Relaxed structures: amorphous SiO2/HfO2 with an oxide layer of 75% Th and 25% Zr

Each slab has the added oxide between SiO2 below and HfO2 above. Learned potentials melted, quenched and relaxed it. DFT then relaxed only its middle, for up to 12 steps.

A slab (Hf24O112Si24Th6Zr2), relaxed in r2SCAN:
168
Lattice="10.5 0 0 0 10.5 0 0 0 30" pbc="T T F"
O 4.412 6.795 5.46
O 7.144 5.593 5.561
O 6.762 8.245 5.599
O 9.366 8.758 5.608
O 7.743 0.365 5.794
O 1.712 7.989 5.79
O 9.973 4.476 6.042
O 1.966 5.513 5.996
Si 6.051 6.814 5.975
Si 2.872 6.86 6.18
Si 7.913 9.271 6.188
O 7.751 3.126 6.339
Si 8.308 4.665 6.365
Si 0.274 8.526 6.428
O 5.55 1.588 6.469
Si 7.18 1.645 6.669
Si 0.908 4.649 6.902
O 0.64 10.018 6.919
O 3.124 0.401 7.02
O 1.903 3.441 7.425
Si 4.538 0.977 7.587
O 5.881 6.712 7.587
O 10.245 7.582 7.627
O 8.402 5.485 7.762
O 3.268 7.054 7.758
O 7.734 9.245 7.837
Si 1.796 0.036 7.89
O 4.245 4.676 7.962
O 7.498 1.3 8.247
O 0.429 5.288 8.334
Si 4.544 6.226 8.345
Si 3.195 3.532 8.437
Si 9.655 6.299 8.412
O 5.365 10.351 8.438
O 4.045 2.17 8.545
O 1.057 1.199 8.784
Si 6.973 10.341 8.796
O 2.264 9.379 8.935
O 4.828 6.435 9.892
O 2.664 3.635 9.972
O 9.294 6.489 9.983
O 7.332 10.428 10.311
Si 1.665 10.492 10.275
O 10.459 3.587 10.516
O 0.195 9.843 10.598
Th 9.32 1.251 10.714
O 7.67 3.046 10.74
Si 1.467 3.172 11.006
O 1.26 1.568 11.139
Th 5.529 2.312 11.198
Si 4.553 5.96 11.423
O 2.834 10.291 11.396
O 5.23 4.489 11.628
Th 8.872 4.777 11.567
O 2.94 6.021 11.576
Th 9.96 8.146 12.197
O 8.829 10.158 12.35
O 1.837 3.854 12.436
O 0.316 5.879 12.392
O 7.845 6.679 12.417
O 5.223 7.067 12.408
O 6.625 1.079 12.626
O 4.051 1.704 12.591
O 9.436 2.33 12.702
Si 1.891 5.478 12.709
Si 3.066 0.443 12.931
O 1.376 8.502 12.999
Si 6.592 7.331 13.256
Si 7.488 10.38 13.261
O 6.777 8.951 13.436
O 1.866 1.183 13.813
O 3.625 9.732 13.817
O 2.475 6.078 14.091
Si 9.022 1.98 14.219
O 9.499 7.959 14.353
Zr 2.553 8.108 14.485
O 8.17 0.634 14.559
O 8.156 3.27 14.712
O 6.416 6.622 14.679
O 10.348 2.061 15.203
Si 1.541 1.86 15.258
O 10.186 5.71 15.609
O 1.852 3.412 15.681
Si 10.099 7.366 15.728
O 5.673 0.228 15.925
O 1.132 7.96 15.931
O 5.054 4.415 16.126
Th 6.252 2.419 16.221
Zr 9.615 3.965 16.228
O 3.868 8.49 16.209
O 2.099 0.903 16.421
Hf 6.105 6.09 16.543
Si 5.225 9.377 16.651
O 7.735 4.713 16.856
O 9.117 7.661 16.995
O 6.329 8.216 16.969
O 8.28 1.943 17.054
Th 3.03 4.387 17.427
O 4.277 2.385 17.646
O 4.35 6.36 17.752
O 10.069 4.036 18.132
Hf 3.03 7.98 18.146
O 4.553 9.874 18.101
Hf 2.887 1.018 18.299
O 1.747 6.43 18.36
O 1.883 2.738 18.545
O 1.944 9.673 18.545
O 6.59 2.869 18.572
O 6.738 6.226 18.562
Hf 8.022 7.967 18.62
O 7.247 9.916 18.756
Hf 8.109 1.28 18.91
Hf 8.052 4.513 18.94
O 10.009 0.833 19.125
O 9.032 6.142 19.527
O 9.647 8.531 19.613
O 4.189 4.51 19.689
O 4.197 8.011 19.826
Hf 0.364 2.776 19.914
O 4.216 1.032 19.994
Hf 5.225 2.789 20.045
O 8.838 2.93 19.964
Hf 5.278 6.257 19.985
Hf 0.448 6.425 19.951
Hf 0.562 9.818 20.016
Hf 5.547 9.82 19.983
O 1.531 1.12 20.525
O 6.697 1.106 20.529
O 1.16 4.604 20.481
O 6.651 4.593 20.537
O 6.677 8.035 20.454
O 1.526 8.029 20.553
O 0.247 2.829 22.131
O 0.246 6.328 22.131
O 0.246 9.829 22.131
O 5.494 2.831 22.155
O 5.493 6.33 22.154
O 5.492 9.829 22.155
O 2.775 2.823 22.34
O 8.02 2.832 22.338
O 2.774 6.324 22.337
O 8.02 6.329 22.339
O 2.775 9.825 22.34
O 8.018 9.83 22.341
Hf 1.661 1.074 22.619
Hf 6.905 1.081 22.636
Hf 1.661 4.574 22.616
Hf 6.905 4.58 22.637
Hf 1.66 8.075 22.616
Hf 6.905 8.079 22.636
Hf 4.241 2.823 23.738
Hf 9.498 2.829 23.718
Hf 4.24 6.324 23.736
Hf 9.498 6.328 23.718
Hf 4.241 9.824 23.738
Hf 9.497 9.828 23.718
O 0.288 1.079 24.086
O 5.536 1.078 24.11
O 0.291 4.576 24.087
O 5.536 4.577 24.112
O 0.29 8.079 24.085
O 5.536 8.075 24.111
O 3.092 1.073 24.159
O 8.35 1.082 24.153
O 3.093 4.574 24.154
O 8.351 4.581 24.154
O 3.093 8.073 24.154
O 8.351 8.079 24.153

A slab (Hf24O112Si24Th6Zr2), relaxed in r2SCAN:
168
Lattice="10.5 0 0 0 10.5 0 0 0 30" pbc="T T F"
O 4.008 6.889 5.442
O 0.987 2.714 5.58
O 1.86 5.415 5.569
O 1.375 8.033 5.626
O 0.278 0.039 5.773
O 5.607 4.732 5.813
O 6.736 7.254 5.827
Si 2.464 6.873 6.039
O 9.162 8.438 5.98
Si 5.41 6.345 6.137
O 5.872 1.86 6.163
Si 0.933 4.253 6.202
O 9.908 4.815 6.308
Si 0.179 8.973 6.279
Si 1.073 1.298 6.432
O 6.916 9.828 6.426
Si 6.163 3.413 6.63
O 7.766 3.491 6.649
Si 7.649 8.38 6.618
O 2.594 0.757 6.653
Si 6.219 0.589 7.16
Si 8.824 4.387 7.448
O 1.383 4.031 7.731
O 5.21 6.527 7.735
O 2.664 7.051 7.659
O 4.829 0.07 7.856
O 0.377 8.959 7.878
O 0.527 1.597 7.962
Si 3.307 0.58 8.108
O 5.564 3.476 8.131
O 8.032 5.595 8.128
O 7.77 8.082 8.228
O 7.292 1.156 8.273
Si 3.836 6.4 8.586
O 3.392 2.081 8.731
Si 0.557 3.048 8.71
O 9.531 3.603 8.688
O 3.46 4.846 8.709
Si 4.21 3.451 8.994
Si 8.166 6.808 9.138
O 2.446 10.055 9.07
Si 10.28 8.729 9.363
O 9.646 7.226 9.565
O 9.131 9.893 9.63
Si 7.744 0.325 9.66
O 3.68 7.369 9.893
O 1.241 3.296 10.139
O 6.359 10.103 10.114
O 7.309 6.314 10.399
O 1 8.511 10.41
O 4.429 3.359 10.646
O 8.081 1.402 10.846
Si 2.247 7.57 10.841
Th 4.267 9.906 10.807
O 1.791 6.022 10.903
Si 1.248 4.521 11.22
O 10.252 4.686 11.733
O 6.255 8.079 11.85
Si 6.845 6.566 11.914
O 3.002 8.508 11.929
Si 3.753 3.062 12.12
O 5.593 5.613 12.249
O 3.556 1.456 12.332
O 2.367 3.967 12.288
Si 8.221 0.999 12.422
O 7.866 9.938 12.659
O 9.661 1.479 12.955
O 7.988 6.236 13.036
O 5.258 10.117 13.007
Si 6.532 9.114 13.076
O 7.244 2.005 13.297
Th 8.966 3.936 13.295
O 4.552 3.69 13.425
Si 4.97 5.266 13.717
O 0.777 7.111 13.889
O 0.392 3.421 14.028
O 3.721 6.196 14.164
Zr 3.796 0.415 14.408
O 6.583 8.225 14.396
Th 1.619 5.242 14.748
O 0.992 9.666 14.841
O 6.056 5.538 14.918
Th 0.125 1.276 15.136
Si 0.534 8.152 15.093
O 8.41 0.1 15.175
O 9.526 5.337 15.199
O 2.39 1.536 15.347
O 5.049 1.552 15.342
Zr 7.883 6.716 15.26
Hf 7.056 1.509 15.357
O 3.987 9.259 15.437
O 9.444 8.136 15.613
O 8.453 2.882 15.666
O 1.361 7.317 16.325
Th 4.761 7.448 16.287
O 2.995 4.861 16.453
O 0.621 3.267 16.584
O 7.023 7.953 16.776
O 7.71 5.466 16.944
Hf 9.39 4.202 16.96
Hf 8.425 9.539 16.986
O 10.048 0.351 17.245
O 6.993 0.582 17.152
Th 3.03 2.8 17.213
O 5.034 5.942 18.128
O 0.065 5.448 18.222
O 4.501 1.541 18.29
O 4.679 8.935 18.27
Hf 1.047 7.225 18.352
O 9.926 8.519 18.351
O 2.056 8.997 18.497
Hf 5.726 0.057 18.676
O 1.524 1.74 18.654
Hf 6.878 5.388 18.811
Hf 0.734 10.405 18.846
O 8.484 4.009 18.895
O 7.618 9.559 19.037
O 2.626 6.827 19.526
O 3.096 3.663 19.592
Hf 4.074 5.431 19.93
O 8.049 6.586 19.85
Hf 3.607 8.799 20.038
O 5.765 4.311 20.089
Hf 9.759 5.062 20.059
Hf 8.871 8.501 20.114
O 2.387 0.09 20.416
O 0.01 7.004 20.446
Hf 2.233 2.105 20.476
O 10.156 10.199 20.466
O 5.125 10.257 20.54
O 0.423 3.494 20.585
O 4.972 7.157 20.596
O 3.901 1.743 22.173
O 9.152 1.747 22.162
O 3.901 5.243 22.174
O 9.155 5.249 22.159
O 3.898 8.75 22.174
O 9.152 8.757 22.159
O 1.183 1.748 22.365
O 6.43 1.745 22.367
O 1.184 5.245 22.361
O 6.43 5.248 22.36
O 1.181 8.749 22.366
O 6.427 8.748 22.361
Hf 0.067 -0.001 22.647
Hf 0.069 3.495 22.644
Hf 0.071 6.997 22.643
Hf 5.316 3.496 22.654
Hf 5.315 6.997 22.654
Hf 5.313 10.496 22.657
Hf 7.907 1.746 23.75
Hf 7.906 5.248 23.744
Hf 7.904 8.748 23.746
Hf 2.653 1.744 23.759
Hf 2.652 5.242 23.757
Hf 2.651 8.746 23.76
O 9.201 -0.001 24.122
O 3.95 3.492 24.13
O 9.2 3.498 24.115
O 3.95 6.995 24.13
O 9.203 7 24.112
O 3.949 10.495 24.135
O 1.505 3.497 24.181
O 6.76 3.5 24.175
O 1.508 6.994 24.175
O 6.761 6.998 24.174
O 1.506 10.498 24.181
O 6.759 10.494 24.179

A slab (Hf24O112Si24Th6Zr2), relaxed in r2SCAN:
168
Lattice="10.5 0 0 0 10.5 0 0 0 30" pbc="T T F"
O 7.545 0.778 5.484
O 10.329 0.141 5.6
O 1.851 8.677 5.712
O 4.796 1.503 5.828
O 2.401 5.958 5.93
O 2.276 0.732 5.978
O 6.737 3.185 5.996
Si 8.825 0.057 6.212
Si 6.364 1.635 6.241
O 4.416 7.71 6.213
O 8.548 8.969 6.207
Si 1.202 10.078 6.305
O 6.147 5.694 6.408
Si 2.773 7.508 6.365
O 2.776 3.269 6.488
Si 3.366 1.736 6.595
O 0.393 4.509 6.944
Si 2.027 4.667 6.897
Si 6.69 4.343 7.108
O 9.346 6.672 7.148
Si 5.548 6.995 7.169
Si 8.456 7.984 7.473
O 8.913 0.657 7.744
O 8.212 4.478 7.651
O 6.854 7.806 7.681
O 6.475 1.238 7.823
Si 9.656 5.201 7.759
O 0.888 9.844 7.896
O 2.497 7.604 7.965
O 3.584 1.217 8.11
O 5.593 3.934 8.251
O 2.55 5.073 8.386
O 4.798 6.534 8.53
Si 7.773 1.135 8.806
O 9.142 8.653 8.777
Si 3.217 6.475 8.876
Si 0.05 9.358 9.198
O 10.115 5.268 9.307
O 7.747 2.679 9.385
Si 6.209 3.265 9.581
Si 3.899 1.327 9.71
O 5.339 1.996 9.991
O 1.034 8.384 10.028
O 7.616 0.284 10.141
O 10.234 0.009 10.323
O 4.073 10.298 10.258
O 2.9 6.662 10.443
O 2.926 2.295 10.634
O 6.157 4.397 10.717
Si 10.054 4.935 10.947
Si 1.516 7.299 11.101
O 0.384 6.234 11.394
O 8.505 4.965 11.503
Si 7.351 0.854 11.649
Si 4.627 9.821 11.729
O 0.15 3.696 11.789
Si 10.011 10.146 11.904
Si 7.193 4.154 11.95
O 6.046 0.036 12.067
O 7.307 2.455 12.056
Si 3.222 3.008 12.116
O 4.753 8.254 12.052
O 9.853 8.618 12.291
O 8.669 0.404 12.518
O 3.005 4.575 12.476
O 4.673 2.537 12.598
O 2.049 7.739 12.572
O 0.792 0.18 12.749
O 3.503 10.426 12.725
O 2.202 2.235 13.193
Th 3.984 6.546 13.24
O 6.514 4.543 13.344
Si 2.212 0.605 13.365
O 10.386 5.899 14.014
Zr 5.877 2.64 14.155
Th 0.352 3.895 14.16
Th 0.212 7.983 14.271
O 5.931 0.673 14.629
O 8.13 8.322 14.679
O 5.579 7.22 14.844
O 2.322 0.088 14.884
O 8.003 2.502 14.902
O 2.783 7.391 15.099
O 10.153 10.023 15.342
Th 7.874 0.041 15.39
O 4.532 3.278 15.413
Si 6.967 7.642 15.613
O 1.163 2.39 15.747
O 2.07 4.951 15.831
Th 4.04 9.12 16.043
O 9.597 4.428 16.192
O 6.404 9 16.424
Hf 1.004 0.419 16.488
Hf 2.962 3.301 16.526
O 7.726 6.658 16.644
O 0.198 7.137 16.564
Hf 8.367 2.987 16.786
O 2.029 9.141 16.951
O 9.524 1.358 17.147
Hf 2.088 6.605 17.092
O 6.795 1.591 17.162
O 2.838 1.327 17.293
Hf 9.387 6.001 17.553
O 3.989 7.345 17.562
O 3.693 4.222 18.144
O 8.03 4.401 18.25
O 0.742 5.186 18.339
O 4.483 9.918 18.399
O 7.929 9.923 18.547
O 0.757 10.489 18.729
Hf 6.187 0.589 18.791
Hf 9.382 0.831 19.143
Zr 2.909 0.786 19.188
O 2.006 7.42 19.229
O 9.55 7.601 19.287
O 4.715 1.79 19.56
O 9.943 2.658 19.603
O 6.389 7.275 19.714
Th 4.311 7.98 19.729
O 7.583 1.786 19.753
O 2.248 2.516 19.902
Hf 0.739 8.704 19.95
Hf 4.159 3.69 19.988
Hf 0.848 4.095 19.994
Hf 7.934 3.72 20.117
Hf 7.824 8.522 20.064
O 6.034 4.417 20.499
O 2.561 9.743 20.529
O 6.178 9.838 20.525
O 2.655 4.936 20.636
O 9.539 4.896 20.642
O 9.551 9.921 20.627
O 0.826 3.455 22.226
O 4.327 3.455 22.224
O 7.829 3.457 22.222
O 0.819 8.707 22.219
O 4.328 8.705 22.219
O 7.838 8.707 22.219
O 0.826 0.734 22.413
O 4.327 0.73 22.415
O 7.829 0.733 22.41
O 0.824 5.981 22.415
O 4.325 5.98 22.416
O 7.826 5.983 22.411
Hf 2.573 4.866 22.709
Hf 6.077 4.867 22.706
Hf 9.574 4.864 22.706
Hf 2.574 10.119 22.702
Hf 6.079 10.118 22.7
Hf 9.577 10.114 22.704
Hf 0.826 2.2 23.808
Hf 4.327 2.202 23.805
Hf 7.829 2.2 23.804
Hf 0.823 7.454 23.803
Hf 4.326 7.452 23.802
Hf 7.828 7.452 23.802
O 9.576 1.049 24.231
O 2.576 1.054 24.229
O 6.078 1.053 24.228
O 2.576 3.495 24.181
O 6.078 3.494 24.177
O 9.572 3.492 24.18
O 2.575 6.306 24.231
O 6.077 6.305 24.229
O 9.573 6.301 24.231
O 2.572 8.746 24.17
O 6.079 8.745 24.17
O 9.577 8.744 24.181

A slab (Hf24O112Si24Th6Zr2), relaxed in r2SCAN:
168
Lattice="10.5 0 0 0 10.5 0 0 0 30" pbc="T T F"
O 3.939 5.173 5.41
O 6.318 6.711 5.387
O 1.421 1.264 5.641
O 8.316 8.392 5.565
O 9.181 1.003 5.707
O 1.202 4.577 5.705
O 3.978 0.631 5.842
O 0.269 9.429 5.841
O 8.992 4.563 5.903
O 10.44 6.802 5.913
O 5.67 9.144 5.873
O 6.534 1.057 6.066
Si 5.37 5.598 6.078
Si 6.825 8.054 6.148
Si 0.126 0.5 6.224
O 6.305 4.277 6.235
Si 2.709 4.539 6.297
Si 9.786 8.22 6.272
Si 10.389 5.257 6.386
Si 5.329 0.082 6.516
Si 2.78 1.459 6.51
O 3.137 3.019 6.595
Si 7.97 1.132 6.788
Si 7.769 4.099 6.893
O 8.038 2.604 7.423
O 4.993 6.322 7.479
O 2.613 5.385 7.682
O 0.086 0.824 7.837
O 7.034 8.044 7.777
O 9.595 8.329 7.887
O 8.042 10.459 7.9
O 2.591 0.856 8.011
O 10.423 5.112 8.02
O 5.168 0.045 8.139
O 7.86 4.992 8.243
Si 3.793 6.082 8.522
Si 8.206 8.943 8.466
Si 1.27 0.757 8.938
Si 9.235 4.966 9.112
O 4.732 2.25 9.478
O 4.44 4.892 9.458
Si 5.165 0.692 9.586
O 3.263 7.12 9.659
O 1.445 9.959 9.889
O 1.316 2.032 9.992
O 8.862 3.603 10.025
O 8.193 9.026 10.016
O 9.444 6.081 10.233
O 6.617 0.67 10.289
Si 4.755 3.616 10.341
O 4.092 10.271 10.364
O 6.24 3.816 11.028
Si 2.652 9.966 10.983
O 3.343 3.387 11.272
Si 7.859 3.57 11.321
Si 2.837 6.996 11.269
Si 2.033 2.325 11.429
O 1.47 6.154 11.557
Si 8.322 8.699 11.573
O 2.708 8.565 11.761
Si 6.951 0.781 11.885
O 7.369 7.434 11.941
O 9.865 8.289 11.886
O 2.423 0.789 11.995
O 7.889 2.12 12.099
Zr 9.931 6.314 12.16
O 3.831 6.181 12.283
O 8.638 4.531 12.419
O 7.836 10.023 12.392
O 1.16 3.152 12.514
O 5.519 0.78 12.585
Zr 2.614 4.697 13.188
O 3.648 2.904 13.783
O 0.615 5.383 13.883
Th 6.449 7.045 13.911
O 6.045 4.962 14.017
O 10.067 1.081 14.114
Th 4.095 0.61 14.24
Th 9.912 3.319 14.175
O 8.775 6.748 14.212
O 0.474 8.849 14.332
O 5.109 8.932 14.627
Si 0.262 10.344 14.855
O 5.798 1.858 14.987
O 3.286 5.044 15.058
Hf 5.02 3.754 15.15
O 1.767 0.325 15.36
Th 10.431 7.095 15.651
O 0.888 3.146 15.971
O 9.1 4.26 16.116
O 9.786 9.975 16.182
O 6.391 7.102 16.258
O 4.451 0.233 16.646
O 3.854 2.83 16.706
O 6.385 3.695 16.747
O 3.173 8.458 16.746
Hf 5.255 8.777 16.656
O 7.001 10.119 16.727
Hf 2.459 4.219 16.878
Hf 6.159 1.675 16.993
O 1.56 6.159 16.953
O 8.398 1.631 17.145
Si 8.555 10.471 17.175
Th 2.219 10.419 17.533
Hf 10.072 3.049 17.586
O 9.372 7.182 17.629
Th 7.589 5.529 17.738
O 3.826 5.327 18.01
O 0.399 1.233 18.319
Hf 2.711 7.117 18.297
O 1.315 3.764 18.521
O 4.771 8.086 18.612
O 1.23 8.556 18.612
O 8.84 9.857 18.586
O 9.342 4.438 18.819
O 5.658 1.419 18.865
O 6.214 5 19.29
Hf 9.638 8.233 19.466
O 7.657 7.676 19.672
O 2.619 0.786 19.75
Hf 4.404 4.899 19.922
O 2.263 5.847 19.933
Hf 0.511 4.835 20.213
Hf 0.644 1.091 20.347
Hf 4.502 1.187 20.335
Hf 5.886 8.105 20.333
O 10.067 6.534 20.64
O 10.413 2.896 20.789
O 4.348 3.099 20.809
O 4.981 9.847 20.837
O 10.174 9.939 20.763
O 4.742 6.594 20.866
O 0.858 1.212 22.47
O 6.108 1.212 22.472
O 0.859 4.721 22.468
O 6.109 4.717 22.471
O 0.86 8.219 22.469
O 6.109 8.218 22.471
O 3.581 1.222 22.665
O 8.83 1.223 22.665
O 3.581 4.721 22.666
O 8.83 4.721 22.664
O 3.581 8.22 22.664
O 8.832 8.22 22.665
Hf 4.696 2.972 22.958
Hf 9.944 2.973 22.954
Hf 4.696 6.472 22.955
Hf 9.947 6.471 22.952
Hf 4.697 9.971 22.954
Hf 9.947 9.971 22.953
Hf 2.111 1.218 24.054
Hf 7.361 1.219 24.056
Hf 2.11 4.72 24.054
Hf 7.361 4.72 24.056
Hf 2.111 8.22 24.054
Hf 7.362 8.219 24.055
O 0.818 2.972 24.424
O 6.068 2.97 24.429
O 0.817 6.472 24.426
O 6.068 6.474 24.427
O 0.817 9.971 24.426
O 6.068 9.972 24.427
O 3.258 2.97 24.482
O 8.509 2.972 24.481
O 3.258 6.47 24.479
O 8.51 6.469 24.48
O 3.258 9.97 24.478
O 8.509 9.97 24.478

A slab (Hf24O112Si24Th6Zr2), relaxed in r2SCAN:
168
Lattice="10.5 0 0 0 10.5 0 0 0 30" pbc="T T F"
O 1.486 5.811 5.347
O 1.448 0.438 5.641
O 2.027 2.975 5.603
O 0.643 8.482 5.704
O 9.312 0.175 6.022
O 3.98 1.221 6.019
O 10.128 4.132 6.1
Si 1.259 4.335 6.061
O 6.756 0.891 6.184
Si 2.407 1.551 6.337
Si 1.515 7.2 6.256
O 5.111 9.277 6.265
Si 0.287 9.986 6.263
O 3.102 7.544 6.47
Si 5.26 0.381 6.589
Si 8.188 0.898 6.996
Si 4.492 8.036 7.148
O 8.543 2.497 7.323
O 7.865 5.227 7.277
O 5.612 6.841 7.344
Si 9.067 4.085 7.356
O 1.867 4.511 7.564
O 0.76 6.857 7.663
O 0.387 9.993 7.886
O 2.063 1.444 7.967
Si 6.961 6.324 8.142
O 5.217 0.581 8.19
O 8.077 10.421 8.341
Si 0.943 5.465 8.484
O 10.018 4.666 8.607
O 7.754 7.709 8.575
O 4.125 8.691 8.605
Si 0.948 0.635 8.888
Si 7.741 9.164 9.267
Si 4.861 9.972 9.298
O 10.125 1.431 9.528
O 6.703 5.486 9.502
O 8.25 3.199 9.892
O 6.282 9.402 9.881
O 1.379 5.776 9.981
O 1.717 0.274 10.269
O 5.661 3.325 10.398
Si 7.045 4.184 10.411
O 8.919 9.184 10.368
O 4.194 10.44 10.638
Si 9.25 2.189 10.697
Si 2.931 0.67 11.278
O 3.355 2.248 11.343
Si 0.873 6.388 11.385
O 9.759 6.89 11.488
O 10.405 2.86 11.646
Si 4.777 2.969 11.698
O 8.251 1.474 11.821
O 1.817 7.582 11.801
Si 9.202 8.454 11.757
O 7.546 4.608 11.876
O 4.374 4.342 12.446
O 0.91 5.158 12.445
O 7.692 8.194 12.464
O 5.681 1.917 12.579
O 10.182 9.192 12.733
O 2.748 0.152 12.79
Si 0.408 3.684 12.915
Si 7.203 1.55 13.092
Th 8.168 5.875 13.536
O 6.029 6.001 13.714
Th 1.681 8.693 13.701
O 7.211 0.035 13.807
O 1.651 3.167 13.82
Si 4.576 5.299 13.757
Si 7.109 8.899 13.886
O 9.798 4.062 14.058
O 3.278 6.255 14.051
O 7.456 2.449 14.409
O 5.619 8.584 14.367
O 0.844 0.248 14.5
O 0.303 7.011 14.653
Th 2.887 1.544 14.888
O 8.174 8.159 14.873
O 4.617 4.247 15
O 4.908 0.893 15.423
Th 1.541 5.254 15.355
O 9.034 0.995 15.82
O 8.566 5.622 15.837
O 3.039 9.048 15.76
Si 10.47 0.31 15.855
Zr 6.653 0.926 16.132
Th 8.888 3.366 16.296
Hf 4.926 8.252 16.262
Zr 9.422 7.484 16.404
O 2.955 3.116 16.475
O 10.468 9.324 16.535
O 1.124 1.173 16.692
O 6.524 9.475 16.816
O 6.553 2.865 16.898
O 3.046 5.946 16.89
O 5.644 6.395 16.898
O 0.477 3.807 17.015
Hf 4.473 4.543 16.95
O 0.513 6.567 17.246
O 8.168 7.684 18.017
Th 2.058 9.614 17.975
O 4.323 8.851 18.148
O 8.504 1.564 18.299
Hf 1.628 2.461 18.335
O 3.191 1.081 18.398
O 8.258 4.339 18.417
O 5.987 0.809 18.574
Hf 7.065 6.116 18.63
O 2.856 4.169 18.681
Hf 1.767 5.98 18.734
O 5.573 4.494 18.787
Hf 6.864 2.639 18.97
Hf 6.764 9.353 18.983
O 0.65 0.451 19.139
O 2.197 7.804 19.192
O 5.951 7.443 19.553
O 0.131 2.878 19.666
Hf 9.486 1.043 19.991
O 0.398 5.666 20.028
Hf 4.314 0.819 20.124
Hf 9.411 4.46 20.195
Hf 4.079 8.046 20.155
O 8.22 9.937 20.206
Hf 4.122 4.098 20.265
O 5.444 2.54 20.427
O 7.913 5.848 20.489
O 3.371 6.043 20.466
O 5.46 9.669 20.49
O 2.881 2.526 20.602
O 8.166 2.673 20.615
O 2.948 9.761 20.55
O 9.326 0.882 22.245
O 9.328 4.38 22.249
O 9.33 7.876 22.25
O 4.079 0.873 22.257
O 4.083 4.375 22.255
O 4.083 7.867 22.26
O 1.552 0.868 22.441
O 6.798 0.883 22.449
O 1.553 4.367 22.443
O 1.557 7.866 22.448
O 6.801 4.385 22.454
O 6.801 7.879 22.453
Hf 2.669 2.619 22.735
Hf 7.914 2.632 22.734
Hf 2.671 6.116 22.738
Hf 7.916 6.131 22.738
Hf 2.669 9.619 22.74
Hf 7.914 9.631 22.732
Hf 0.079 0.87 23.829
Hf 5.33 0.877 23.843
Hf 0.08 4.368 23.833
Hf 5.33 4.378 23.845
Hf 0.081 7.868 23.834
Hf 5.332 7.875 23.847
O 4.036 2.627 24.212
O 9.287 2.627 24.205
O 4.033 6.119 24.22
O 9.284 6.126 24.211
O 4.033 9.625 24.219
O 9.283 9.631 24.203
O 1.228 2.616 24.256
O 6.479 2.629 24.265
O 1.225 6.115 24.257
O 6.478 6.131 24.271
O 1.224 9.618 24.257
O 6.476 9.629 24.262
